Relaxed surfaces of MgCd3Te4 (Amm2)

Miller indices refer to the conventional cell with roughly a = 4.7 Å, b = 9.3 Å, c = 13.2 Å. A slab's termination, or an adsorbate's site, needn't be the most stable one. Unless it was free, the lattice is the bulk crystal's, which may come from another functional.

A (100) slab (9 Cd, 3 Mg and 12 Te atoms), relaxed in r2SCAN+rVV10 with the first 8 atoms held:
24
Lattice="7.9553 0 0 -2.6535 7.4997 0 0 0 25.871" pbc="T T F"
Cd 3.993 0.003 11.786
Te 6.667 0.91 11.786
Cd 6.631 3.735 11.786
Te 1.335 4.68 11.786
Mg 7.954 0.001 14.085
Te 2.631 0.918 14.085
Cd 2.67 3.736 14.085
Te 5.314 4.713 14.085
Te 6.772 0.836 7.032
Te 1.438 4.608 6.951
Cd -0.941 3.479 7.788
Cd 1.708 7.227 7.788
Mg 7.917 0.027 9.417
Cd 2.585 3.797 9.377
Te 2.594 0.959 9.529
Te 5.263 4.735 9.529
Te 6.624 0.941 16.342
Te 1.294 4.709 16.348
Cd 3.923 0.048 16.481
Cd 6.565 3.785 16.481
Cd 3.038 3.476 18.117
Mg -2.289 7.242 18.133
Te 2.748 0.843 18.899
Te 5.424 4.628 18.899

A (010) slab (9 Cd, 3 Mg and 12 Te atoms), relaxed in r2SCAN+rVV10:
24
Lattice="4.5964 0 0 0 12.9919 0 0 0 28.1791" pbc="T T F"
Te 0 7.952 7.032
Cd 2.298 9.162 7.831
Te 2.298 4.844 9.226
Mg 0 6.368 9.375
Te 2.298 11.485 9.431
Cd 0 12.848 10.146
Cd 2.298 3.617 11.656
Te 0 8.171 11.662
Cd 2.298 9.786 11.82
Te 0 1.882 11.937
Mg 0 0.132 14.09
Te 2.298 5.06 14.09
Cd 0 6.712 14.09
Te 2.298 11.505 14.09
Te 0 1.882 16.242
Cd 2.298 9.786 16.359
Cd 2.298 3.617 16.523
Te 0 8.171 16.517
Cd 0 12.848 18.033
Te 2.298 11.485 18.748
Mg 0 6.368 18.804
Te 2.298 4.844 18.953
Cd 2.298 9.162 20.348
Te 0 7.952 21.148

A (124) slab (15 Cd, 5 Mg and 20 Te atoms), relaxed in r2SCAN+rVV10 with the first 8 atoms held:
40
Lattice="9.1877 0 0 0.0084 12.9947 0 0 0 23.6184" pbc="T T F"
Mg 2.299 3.244 11.8
Cd 6.878 3.252 11.803
Te 0.019 4.849 11.812
Te 4.562 4.869 11.835
Cd 2.285 9.742 11.818
Cd 6.894 9.734 11.814
Te 4.591 11.366 11.81
Te 9.183 11.386 11.784
Te 4.584 5.012 6.987
Te 9.176 5.017 6.982
Te 4.602 11.489 6.99
Te 9.153 11.528 7.069
Cd 2.284 3.702 7.785
Cd 6.881 3.699 7.783
Cd 2.284 10.22 7.793
Mg 6.879 10.195 7.774
Cd 4.588 6.407 9.423
Cd 9.175 6.414 9.418
Cd 4.586 12.914 9.401
Mg 9.193 12.956 9.431
Te 6.894 1.562 9.541
Te 2.29 8.068 9.54
Te 6.879 8.083 9.517
Te 2.273 1.581 9.571
Te 2.289 1.595 14.045
Te 6.887 1.577 14.08
Te 2.311 8.057 14.081
Te 6.878 8.078 14.105
Cd 9.183 6.414 14.208
Mg 4.602 6.457 14.171
Cd 0.01 12.912 14.208
Cd 4.589 12.921 14.217
Cd 2.296 3.724 15.817
Cd 6.886 3.724 15.824
Cd 2.301 10.202 15.839
Mg 6.895 10.189 15.85
Te 9.184 5.021 16.645
Te 4.591 5.068 16.567
Te 4.617 11.488 16.622
Te 9.174 11.488 16.617

A (001) slab (12 Cd, 4 Mg and 16 Te atoms), relaxed in r2SCAN+rVV10 with the first 12 atoms held:
32
Lattice="9.1845 0 0 0 9.1928 0 0 0 27.3719" pbc="T T F"
Te 2.268 0 12.046
Te 6.916 0 12.046
Te 2.268 4.596 12.046
Te 6.916 4.596 12.046
Cd 2.307 2.298 13.686
Cd 6.877 2.298 13.686
Cd 2.307 6.895 13.686
Cd 6.877 6.895 13.686
Te 0 2.298 15.312
Te 4.592 2.298 15.346
Te 0 6.895 15.312
Te 4.592 6.895 15.346
Te 4.238 2.298 8.725
Cd 6.862 2.298 8.707
Cd 2.322 6.895 8.707
Te 4.947 6.895 8.725
Te 0.301 2.298 8.812
Te 8.883 6.895 8.812
Mg 0 0 10.422
Cd 4.592 0 10.414
Mg 0 4.596 10.422
Cd 4.592 4.596 10.414
Mg 4.592 0 16.942
Mg 4.592 4.596 16.942
Cd 0 0 16.968
Cd 0 4.596 16.968
Te 6.857 0.326 18.608
Te 6.857 4.27 18.608
Te 2.327 4.923 18.608
Te 2.327 8.867 18.608
Cd 2.326 2.298 18.672
Cd 6.858 6.895 18.672
